Relaxed structures from a DFT study of adsorbed atomic F on the (0001) surface of Ru (P63/mmc); unreconstructed, on the vicinal (01-19) surface with terraces 10.5 Å wide on average, between A and B steps in turn, one F per 8.1 Å of step

They can include metastable forms, forms that only their symmetry keeps from distorting, and reference structures, such as a clean host or a free molecule. Many lattices were held, and may come from another functional.

A slab (1 F and 138 Ru atoms), relaxed in PBEsol with the first 69 atoms held:
139
Lattice="8.0601 0 0 4.0301 21.3647 0 0 0 24.2" pbc="T T F"
Ru 2.687 12.112 5.488
Ru 5.373 12.112 5.488
Ru 8.06 12.112 5.488
Ru 1.343 1.81 5.565
Ru 4.03 1.81 5.565
Ru 6.717 1.81 5.565
Ru 4.03 14.392 5.949
Ru 6.717 14.392 5.949
Ru 9.403 14.392 5.949
Ru 2.687 4.09 6.026
Ru 5.373 4.09 6.026
Ru 8.06 4.09 6.026
Ru 5.373 16.673 6.41
Ru 8.06 16.673 6.41
Ru 10.747 16.673 6.41
Ru 1.343 6.371 6.487
Ru 4.03 6.371 6.487
Ru 6.717 6.371 6.487
Ru 2.687 8.651 6.949
Ru 5.373 8.651 6.949
Ru 8.06 8.651 6.949
Ru 4.03 18.954 6.872
Ru 6.717 18.954 6.872
Ru 9.403 18.954 6.872
Ru 5.373 21.234 7.333
Ru 8.06 21.234 7.333
Ru 10.747 21.234 7.333
Ru 4.03 10.932 7.41
Ru 6.717 10.932 7.41
Ru 9.403 10.932 7.41
Ru 2.687 2.15 7.794
Ru 5.373 2.15 7.794
Ru 8.06 2.15 7.794
Ru 2.687 13.213 7.871
Ru 5.373 13.213 7.871
Ru 8.06 13.213 7.871
Ru 1.343 4.431 8.255
Ru 4.03 4.431 8.255
Ru 6.717 4.431 8.255
Ru 4.03 15.493 8.332
Ru 6.717 15.493 8.332
Ru 9.403 15.493 8.332
Ru 2.687 6.711 8.717
Ru 5.373 6.711 8.717
Ru 8.06 6.711 8.717
Ru 5.373 17.774 8.793
Ru 8.06 17.774 8.793
Ru 10.747 17.774 8.793
Ru 4.03 8.992 9.178
Ru 6.717 8.992 9.178
Ru 9.403 8.992 9.178
Ru 4.03 20.054 9.255
Ru 6.717 20.054 9.255
Ru 9.403 20.054 9.255
Ru 2.687 11.272 9.639
Ru 5.373 11.272 9.639
Ru 8.06 11.272 9.639
Ru 1.343 0.97 9.716
Ru 4.03 0.97 9.716
Ru 6.717 0.97 9.716
Ru 4.03 13.553 10.1
Ru 6.717 13.553 10.1
Ru 9.403 13.553 10.1
Ru 2.687 3.251 10.177
Ru 5.373 3.251 10.177
Ru 8.06 3.251 10.177
Ru 5.373 15.834 10.562
Ru 8.06 15.834 10.562
Ru 10.747 15.834 10.562
Ru 1.341 5.532 10.641
Ru 4.033 5.532 10.641
Ru 6.717 5.534 10.634
Ru 4.029 18.119 11.01
Ru 6.717 18.12 11.009
Ru 9.405 18.119 11.01
Ru 2.687 7.82 11.095
Ru 5.373 7.819 11.091
Ru 8.061 7.819 11.091
Ru 5.374 20.417 11.495
Ru 8.06 20.417 11.495
Ru 10.747 20.409 11.492
Ru 4.03 10.115 11.557
Ru 6.717 10.115 11.556
Ru 9.403 10.115 11.557
Ru 2.687 1.305 11.987
Ru 5.371 1.311 11.965
Ru 8.062 1.311 11.965
Ru 2.687 12.381 12.035
Ru 5.372 12.38 12.035
Ru 8.061 12.38 12.035
Ru 1.339 3.587 12.418
Ru 4.035 3.587 12.418
Ru 6.717 3.589 12.428
Ru 4.03 14.653 12.512
Ru 6.717 14.655 12.512
Ru 9.403 14.653 12.512
Ru 2.687 5.876 12.87
Ru 5.378 5.863 12.898
Ru 8.055 5.863 12.898
Ru 5.373 16.925 12.941
Ru 8.061 16.925 12.941
Ru 10.747 16.924 12.943
Ru 4.031 8.142 13.321
Ru 6.717 8.146 13.321
Ru 9.402 8.142 13.321
Ru 4.034 19.211 13.396
Ru 6.717 19.212 13.398
Ru 9.4 19.211 13.396
Ru 2.687 10.47 13.822
Ru 5.375 10.469 13.822
Ru 8.058 10.469 13.822
Ru 1.339 0.15 13.875
Ru 4.034 0.15 13.875
Ru 6.717 0.162 13.885
Ru 4.031 12.737 14.204
Ru 6.717 12.74 14.202
Ru 9.402 12.737 14.204
Ru 2.687 2.437 14.272
Ru 5.402 2.411 14.264
Ru 8.031 2.411 14.264
Ru 5.374 14.994 14.648
Ru 8.059 14.994 14.648
Ru 1.344 4.69 14.727
Ru 4.029 4.69 14.727
Ru 6.717 4.687 14.727
Ru 10.747 14.992 14.651
Ru 4.028 17.306 15.096
Ru 6.717 17.304 15.096
Ru 9.405 17.306 15.096
Ru 2.687 7.042 15.16
Ru 5.376 7.029 15.165
Ru 8.058 7.029 15.165
Ru 5.373 19.457 15.501
Ru 8.06 19.457 15.501
Ru 10.747 19.462 15.497
Ru 4.032 9.181 15.583
Ru 6.717 9.176 15.588
Ru 9.401 9.181 15.583
F 2.687 3.662 16.183

A slab (1 F and 138 Ru atoms), relaxed in PBEsol with the first 69 atoms held:
139
Lattice="8.0601 0 0 4.0301 21.3647 0 0 0 24.2" pbc="T T F"
Ru 2.687 12.112 5.488
Ru 5.373 12.112 5.488
Ru 8.06 12.112 5.488
Ru 1.343 1.81 5.565
Ru 4.03 1.81 5.565
Ru 6.717 1.81 5.565
Ru 4.03 14.392 5.949
Ru 6.717 14.392 5.949
Ru 9.403 14.392 5.949
Ru 2.687 4.09 6.026
Ru 5.373 4.09 6.026
Ru 8.06 4.09 6.026
Ru 5.373 16.673 6.41
Ru 8.06 16.673 6.41
Ru 10.747 16.673 6.41
Ru 1.343 6.371 6.487
Ru 4.03 6.371 6.487
Ru 6.717 6.371 6.487
Ru 2.687 8.651 6.949
Ru 5.373 8.651 6.949
Ru 8.06 8.651 6.949
Ru 4.03 18.954 6.872
Ru 6.717 18.954 6.872
Ru 9.403 18.954 6.872
Ru 5.373 21.234 7.333
Ru 8.06 21.234 7.333
Ru 10.747 21.234 7.333
Ru 4.03 10.932 7.41
Ru 6.717 10.932 7.41
Ru 9.403 10.932 7.41
Ru 2.687 2.15 7.794
Ru 5.373 2.15 7.794
Ru 8.06 2.15 7.794
Ru 2.687 13.213 7.871
Ru 5.373 13.213 7.871
Ru 8.06 13.213 7.871
Ru 1.343 4.431 8.255
Ru 4.03 4.431 8.255
Ru 6.717 4.431 8.255
Ru 4.03 15.493 8.332
Ru 6.717 15.493 8.332
Ru 9.403 15.493 8.332
Ru 2.687 6.711 8.717
Ru 5.373 6.711 8.717
Ru 8.06 6.711 8.717
Ru 5.373 17.774 8.793
Ru 8.06 17.774 8.793
Ru 10.747 17.774 8.793
Ru 4.03 8.992 9.178
Ru 6.717 8.992 9.178
Ru 9.403 8.992 9.178
Ru 4.03 20.054 9.255
Ru 6.717 20.054 9.255
Ru 9.403 20.054 9.255
Ru 2.687 11.272 9.639
Ru 5.373 11.272 9.639
Ru 8.06 11.272 9.639
Ru 1.343 0.97 9.716
Ru 4.03 0.97 9.716
Ru 6.717 0.97 9.716
Ru 4.03 13.553 10.1
Ru 6.717 13.553 10.1
Ru 9.403 13.553 10.1
Ru 2.687 3.251 10.177
Ru 5.373 3.251 10.177
Ru 8.06 3.251 10.177
Ru 5.373 15.834 10.562
Ru 8.06 15.834 10.562
Ru 10.747 15.834 10.562
Ru 1.344 5.531 10.636
Ru 4.029 5.531 10.636
Ru 6.717 5.531 10.637
Ru 4.03 18.12 11.009
Ru 6.717 18.122 11.009
Ru 9.404 18.12 11.009
Ru 2.687 7.823 11.085
Ru 5.368 7.824 11.098
Ru 8.065 7.824 11.098
Ru 5.374 20.416 11.494
Ru 8.059 20.416 11.494
Ru 10.747 20.412 11.494
Ru 4.032 10.112 11.562
Ru 6.717 10.119 11.56
Ru 9.402 10.112 11.562
Ru 2.687 1.313 11.97
Ru 5.373 1.313 11.963
Ru 8.061 1.313 11.963
Ru 2.687 12.382 12.04
Ru 5.375 12.379 12.04
Ru 8.059 12.379 12.04
Ru 1.346 3.588 12.427
Ru 4.028 3.588 12.427
Ru 6.717 3.59 12.428
Ru 4.03 14.651 12.513
Ru 6.717 14.653 12.511
Ru 9.404 14.651 12.513
Ru 2.687 5.872 12.883
Ru 5.376 5.867 12.874
Ru 8.057 5.867 12.874
Ru 5.374 16.927 12.942
Ru 8.06 16.927 12.942
Ru 10.747 16.927 12.943
Ru 4.038 8.149 13.329
Ru 6.717 8.136 13.307
Ru 9.395 8.149 13.329
Ru 4.032 19.212 13.395
Ru 6.717 19.213 13.396
Ru 9.402 19.212 13.395
Ru 2.687 10.457 13.784
Ru 5.366 10.455 13.84
Ru 8.067 10.455 13.84
Ru 1.343 0.16 13.88
Ru 4.03 0.16 13.88
Ru 6.717 0.164 13.883
Ru 4.032 12.739 14.204
Ru 6.717 12.748 14.21
Ru 9.401 12.739 14.204
Ru 2.687 2.434 14.271
Ru 5.379 2.423 14.27
Ru 8.054 2.423 14.27
Ru 5.375 14.992 14.647
Ru 8.059 14.992 14.647
Ru 1.34 4.703 14.727
Ru 4.033 4.703 14.727
Ru 6.717 4.68 14.722
Ru 10.747 14.994 14.651
Ru 2.687 6.965 15.149
Ru 4.029 17.308 15.096
Ru 6.717 17.309 15.097
Ru 9.405 17.308 15.096
Ru 5.364 7.021 15.164
Ru 8.07 7.021 15.164
Ru 5.374 19.462 15.5
Ru 8.06 19.462 15.5
Ru 10.747 19.465 15.496
Ru 4.086 9.191 15.639
Ru 6.717 9.161 15.566
Ru 9.347 9.191 15.639
F 2.687 9.618 17.108

A slab (1 F and 138 Ru atoms), relaxed in PBEsol with the first 69 atoms held:
139
Lattice="8.0601 0 0 4.0301 21.3647 0 0 0 24.2" pbc="T T F"
Ru 2.687 12.112 5.488
Ru 5.373 12.112 5.488
Ru 8.06 12.112 5.488
Ru 1.343 1.81 5.565
Ru 4.03 1.81 5.565
Ru 6.717 1.81 5.565
Ru 4.03 14.392 5.949
Ru 6.717 14.392 5.949
Ru 9.403 14.392 5.949
Ru 2.687 4.09 6.026
Ru 5.373 4.09 6.026
Ru 8.06 4.09 6.026
Ru 5.373 16.673 6.41
Ru 8.06 16.673 6.41
Ru 10.747 16.673 6.41
Ru 1.343 6.371 6.487
Ru 4.03 6.371 6.487
Ru 6.717 6.371 6.487
Ru 2.687 8.651 6.949
Ru 5.373 8.651 6.949
Ru 8.06 8.651 6.949
Ru 4.03 18.954 6.872
Ru 6.717 18.954 6.872
Ru 9.403 18.954 6.872
Ru 5.373 21.234 7.333
Ru 8.06 21.234 7.333
Ru 10.747 21.234 7.333
Ru 4.03 10.932 7.41
Ru 6.717 10.932 7.41
Ru 9.403 10.932 7.41
Ru 2.687 2.15 7.794
Ru 5.373 2.15 7.794
Ru 8.06 2.15 7.794
Ru 2.687 13.213 7.871
Ru 5.373 13.213 7.871
Ru 8.06 13.213 7.871
Ru 1.343 4.431 8.255
Ru 4.03 4.431 8.255
Ru 6.717 4.431 8.255
Ru 4.03 15.493 8.332
Ru 6.717 15.493 8.332
Ru 9.403 15.493 8.332
Ru 2.687 6.711 8.717
Ru 5.373 6.711 8.717
Ru 8.06 6.711 8.717
Ru 5.373 17.774 8.793
Ru 8.06 17.774 8.793
Ru 10.747 17.774 8.793
Ru 4.03 8.992 9.178
Ru 6.717 8.992 9.178
Ru 9.403 8.992 9.178
Ru 4.03 20.054 9.255
Ru 6.717 20.054 9.255
Ru 9.403 20.054 9.255
Ru 2.687 11.272 9.639
Ru 5.373 11.272 9.639
Ru 8.06 11.272 9.639
Ru 1.343 0.97 9.716
Ru 4.03 0.97 9.716
Ru 6.717 0.97 9.716
Ru 4.03 13.553 10.1
Ru 6.717 13.553 10.1
Ru 9.403 13.553 10.1
Ru 2.687 3.251 10.177
Ru 5.373 3.251 10.177
Ru 8.06 3.251 10.177
Ru 5.373 15.834 10.562
Ru 8.06 15.834 10.562
Ru 10.747 15.834 10.562
Ru 1.343 5.533 10.637
Ru 4.029 5.531 10.635
Ru 6.718 5.531 10.635
Ru 4.029 18.123 11.009
Ru 6.718 18.123 11.009
Ru 9.403 18.123 11.01
Ru 2.687 7.824 11.088
Ru 5.373 7.823 11.091
Ru 8.059 7.824 11.088
Ru 5.373 20.418 11.495
Ru 8.058 20.42 11.494
Ru 10.749 20.42 11.494
Ru 4.03 10.12 11.562
Ru 6.717 10.12 11.562
Ru 9.403 10.117 11.565
Ru 2.685 1.317 11.967
Ru 5.373 1.319 11.968
Ru 8.062 1.317 11.967
Ru 2.687 12.38 12.044
Ru 5.373 12.381 12.044
Ru 8.06 12.38 12.044
Ru 1.343 3.592 12.427
Ru 4.029 3.591 12.429
Ru 6.718 3.591 12.429
Ru 4.03 14.656 12.513
Ru 6.717 14.656 12.513
Ru 9.403 14.656 12.515
Ru 2.69 5.879 12.883
Ru 5.373 5.865 12.875
Ru 8.057 5.879 12.883
Ru 5.373 16.93 12.94
Ru 8.061 16.932 12.943
Ru 10.746 16.932 12.943
Ru 4.026 8.145 13.31
Ru 6.721 8.145 13.31
Ru 9.403 8.142 13.292
Ru 4.03 19.218 13.395
Ru 6.717 19.218 13.395
Ru 9.403 19.218 13.393
Ru 2.676 10.458 13.833
Ru 5.373 10.473 13.833
Ru 8.071 10.458 13.833
Ru 1.343 0.167 13.885
Ru 4.029 0.168 13.882
Ru 6.718 0.168 13.882
Ru 4.03 12.748 14.21
Ru 6.717 12.748 14.21
Ru 9.403 12.749 14.208
Ru 2.687 2.437 14.273
Ru 5.373 2.431 14.272
Ru 8.06 2.437 14.273
Ru 5.373 14.999 14.646
Ru 8.059 15.001 14.649
Ru 10.748 15.001 14.649
Ru 1.343 4.704 14.725
Ru 4.026 4.705 14.728
Ru 6.721 4.705 14.728
Ru 4.031 17.315 15.096
Ru 6.716 17.315 15.096
Ru 9.403 17.314 15.098
Ru 2.687 7.028 15.157
Ru 5.373 7.01 15.153
Ru 8.06 7.028 15.157
Ru 5.373 19.469 15.499
Ru 8.061 19.469 15.496
Ru 10.746 19.469 15.496
Ru 4.061 9.174 15.575
Ru 6.686 9.174 15.575
Ru 9.403 9.244 15.648
F 9.403 9.578 17.515
